Relaxed structures: Pnma LaScO3(100) on Pnma YScO3(001)

1 cell of LaScO3(100) on 1 of YScO3(001), with [001] along [100]; the film is strained by +0.8% and −2.4% in the plane and +0.7% along its normal. The learned potential PET-MAD placed the film on the substrate, for up to three pairs of terminations. DFT then relaxed up to 6 Å on each side of the interface, with the rest of the substrate held and the rest of the film rigid, and the same atoms of each slab alone.

The interface (14 La, 84 O, 28 Sc and 14 Y atoms), relaxed in r2SCAN+rVV10:
140
Lattice="5.7148 0 0 0 7.8883 0 0 0 51.2" pbc="T T F"
O 2.092 0.181 6.565
O 2.09 3.762 6.561
O 0.326 5.915 6.83
Y 3.076 1.974 7.301
Sc 0.224 3.983 7.346
Y 2.609 5.918 7.333
Sc 0.224 7.848 7.351
O 5.346 1.972 7.597
O 4.062 4.486 8.418
O 4.067 7.343 8.42
O 1.082 4.363 9.108
O 1.086 7.458 9.108
O 2.532 1.971 9.376
Y 5.357 5.912 9.886
Sc 2.9 3.961 10.053
Sc 2.902 7.87 10.053
Y 0.382 1.973 10.163
O 3.196 5.916 10.754
O 4.611 0.572 11.093
O 4.612 3.376 11.092
O 1.756 0.532 11.725
O 1.756 3.413 11.725
O 0.326 5.916 12.048
Y 3.221 1.972 12.648
Sc 0 0 12.751
Sc 0 3.944 12.751
Y 2.494 5.916 12.853
O 5.389 1.972 13.453
O 3.959 4.476 13.776
O 3.959 7.357 13.776
O 1.102 4.476 14.434
O 1.102 7.357 14.434
O 2.531 1.972 14.757
Y 5.351 5.916 15.356
Sc 2.857 0 15.459
Sc 2.857 3.944 15.459
Y 0.364 1.972 15.562
O 3.183 5.916 16.161
O 4.613 0.532 16.484
O 4.613 3.413 16.484
O 1.756 0.532 17.142
O 1.756 3.413 17.142
O 0.326 5.916 17.465
Y 3.221 1.972 18.065
Sc 0 0 18.167
Sc 0 3.944 18.167
Y 2.494 5.916 18.27
O 5.389 1.972 18.869
O 3.959 4.476 19.193
O 3.959 7.357 19.193
O 1.106 4.479 19.839
O 1.105 7.354 19.839
O 2.527 1.972 20.166
Y 5.334 5.916 20.734
Sc 2.852 0.009 20.873
Sc 2.852 3.934 20.873
Y 0.363 1.971 20.983
O 3.179 5.916 21.578
O 4.611 0.517 21.872
O 4.612 3.427 21.871
O 1.748 0.546 22.546
O 1.749 3.397 22.546
O 0.333 5.915 22.855
Y 3.191 1.971 23.547
Sc 5.695 3.976 23.536
Sc 5.695 7.855 23.536
Y 2.514 5.915 23.676
O 5.394 1.971 24.182
O 3.915 4.354 24.564
O 3.916 7.475 24.565
O 1.137 4.427 25.212
O 1.138 7.403 25.212
O 2.623 1.97 25.858
Sc 2.87 4.008 26.304
Sc 2.87 7.821 26.304
La 0.187 1.971 26.411
La 5.592 5.915 26.55
O 3.24 5.914 26.875
O 4.515 0.439 27.542
O 4.514 3.501 27.542
O 1.641 4.021 28.02
O 1.642 7.808 28.019
La 2.91 1.97 29.002
O 5.218 5.914 29.026
Sc 5.701 0.003 29.266
Sc 5.701 3.937 29.266
La 2.8 5.914 29.351
O 0.511 1.97 29.472
O 3.999 0.391 30.412
O 3.998 3.548 30.412
O 1.161 4.354 30.944
O 1.165 7.472 30.942
La 5.658 1.97 31.868
O 3.437 5.913 31.933
Sc 2.853 3.941 32.131
Sc 2.854 7.886 32.131
O 2.27 1.97 32.329
La 0.049 5.914 32.394
O 4.543 0.411 33.319
O 4.544 3.528 33.32
O 1.688 4.353 33.858
O 1.684 7.473 33.856
La 2.905 1.97 34.782
O 5.128 5.913 34.847
Sc 5.711 3.941 35.044
Sc 5.71 7.886 35.045
O 0.579 1.969 35.243
La 2.8 5.914 35.307
O 4.02 0.41 36.233
O 4.021 3.528 36.234
O 1.161 4.354 36.771
O 1.165 7.472 36.769
La 5.658 1.97 37.696
O 3.437 5.913 37.761
Sc 2.853 3.941 37.959
Sc 2.854 7.886 37.958
O 2.27 1.97 38.156
La 0.049 5.914 38.221
O 4.543 0.411 39.146
O 4.544 3.528 39.148
O 1.688 4.353 39.686
O 1.684 7.473 39.683
La 2.898 1.971 40.561
O 5.151 5.915 40.747
Sc 0.023 0.008 40.887
Sc 0.024 3.933 40.887
O 0.579 1.971 41.077
La 2.764 5.915 41.166
O 3.981 0.385 41.99
O 3.983 3.551 41.992
O 1.212 4.317 42.605
O 1.213 7.51 42.603
La 0.058 1.974 43.603
O 3.253 5.916 43.649
Sc 3.035 0.099 43.718
Sc 3.037 3.844 43.72
La 5.606 5.917 43.941
O 2.322 1.972 44.09
O 4.822 0.118 44.656
O 4.822 3.823 44.658

The strained slab of Pnma LaScO3(100) alone (14 La, 42 O and 14 Sc atoms), relaxed in r2SCAN+rVV10:
70
Lattice="5.7148 0 0 0 7.8883 0 0 0 33.6" pbc="T T F"
O 0.886 4.061 7.188
O 0.886 7.764 7.187
O 3.38 5.912 7.751
La 0.095 1.968 7.916
Sc 2.672 4.039 8.108
Sc 2.672 7.786 8.107
O 2.488 1.968 8.165
La 5.65 5.913 8.255
O 4.485 0.354 9.243
O 4.486 3.582 9.243
O 1.719 4.323 9.841
O 1.719 7.501 9.84
La 2.95 1.968 10.67
O 5.139 5.912 10.79
Sc 5.692 3.951 10.958
Sc 5.693 7.873 10.958
O 0.557 1.968 11.055
La 2.812 5.912 11.271
O 4.04 0.408 12.174
O 4.039 3.527 12.174
O 1.163 4.352 12.691
O 1.167 7.471 12.689
La 5.66 1.968 13.615
O 3.438 5.912 13.681
Sc 2.855 3.939 13.878
Sc 2.856 7.885 13.878
O 2.272 1.968 14.076
La 0.051 5.912 14.141
O 4.545 0.41 15.066
O 4.546 3.526 15.067
O 1.69 4.351 15.605
O 1.686 7.471 15.603
La 2.907 1.968 16.529
O 5.129 5.912 16.594
Sc 5.713 3.939 16.792
Sc 5.712 7.884 16.792
O 0.581 1.968 16.99
La 2.802 5.912 17.055
O 4.022 0.409 17.98
O 4.023 3.526 17.981
O 1.163 4.352 18.519
O 1.167 7.471 18.517
La 5.66 1.968 19.443
O 3.438 5.912 19.508
Sc 2.855 3.939 19.706
Sc 2.856 7.885 19.706
O 2.272 1.968 19.904
La 0.051 5.912 19.969
O 4.545 0.41 20.893
O 4.546 3.526 20.895
O 1.69 4.351 21.433
O 1.686 7.471 21.43
La 2.9 1.969 22.308
O 5.153 5.913 22.494
Sc 0.025 0.006 22.634
Sc 0.025 3.932 22.634
O 0.581 1.969 22.824
La 2.766 5.913 22.913
O 3.983 0.383 23.737
O 3.985 3.55 23.739
O 1.214 4.316 24.352
O 1.215 7.508 24.35
La 0.06 1.972 25.35
O 3.255 5.914 25.396
Sc 3.037 0.098 25.465
Sc 3.038 3.842 25.467
La 5.608 5.915 25.688
O 2.324 1.97 25.838
O 4.824 0.116 26.403
O 4.824 3.821 26.406
